Relaxed structures from a DFT study of a free-standing 1.18 nm diameter [0001] nanowire of MoP (P-6m2); 24 atoms per repeat

They can include metastable forms, forms that only their symmetry keeps from distorting, and reference structures, such as a clean host or a free molecule. Many lattices were held, and may come from another functional.

A wire (12 Mo and 12 P atoms), relaxed in PBEsol:
24
Lattice="3.1801 0 0 0 20.9 0 0 -10.45 18.0999" pbc="T F F"
Mo 0 3.642 4.661
Mo 0 6.808 4.661
P 1.59 2.001 5.348
P 1.59 5.225 5.3
P 1.59 8.449 5.348
Mo 0 2.082 7.235
Mo 0 5.225 7.154
Mo 0 8.368 7.235
P 1.59 0.407 8.109
P 1.59 3.658 8.145
P 1.59 6.792 8.145
P 1.59 10.043 8.109
Mo 0 0.633 9.874
Mo 0 9.817 9.874
Mo 0 3.583 9.998
Mo 0 6.867 9.998
P 1.59 1.977 10.925
P 1.59 5.225 10.86
P 1.59 8.473 10.925
Mo 0 2.216 12.615
Mo 0 8.234 12.615
Mo 0 5.225 12.679
P 1.59 3.631 13.693
P 1.59 6.819 13.693

A wire (12 Mo and 12 P atoms), relaxed in r2SCAN:
24
Lattice="3.1801 0 0 0 20.9 0 0 -10.45 18.0999" pbc="T F F"
Mo 0 3.648 4.6
Mo 0 6.802 4.601
P 1.59 1.994 5.303
P 1.59 5.225 5.264
P 1.59 8.456 5.303
Mo 0 5.225 7.129
Mo 0 2.034 7.208
Mo 0 8.416 7.208
P 1.59 0.364 8.125
P 1.59 3.635 8.132
P 1.59 6.814 8.132
P 1.59 10.085 8.125
Mo 0 0.583 9.909
Mo 0 9.867 9.909
Mo 0 3.562 10.01
Mo 0 6.888 10.01
P 1.59 1.946 10.943
P 1.59 5.225 10.885
P 1.59 8.504 10.943
Mo 0 2.16 12.64
Mo 0 8.29 12.64
Mo 0 5.225 12.735
P 1.59 3.596 13.722
P 1.59 6.854 13.721
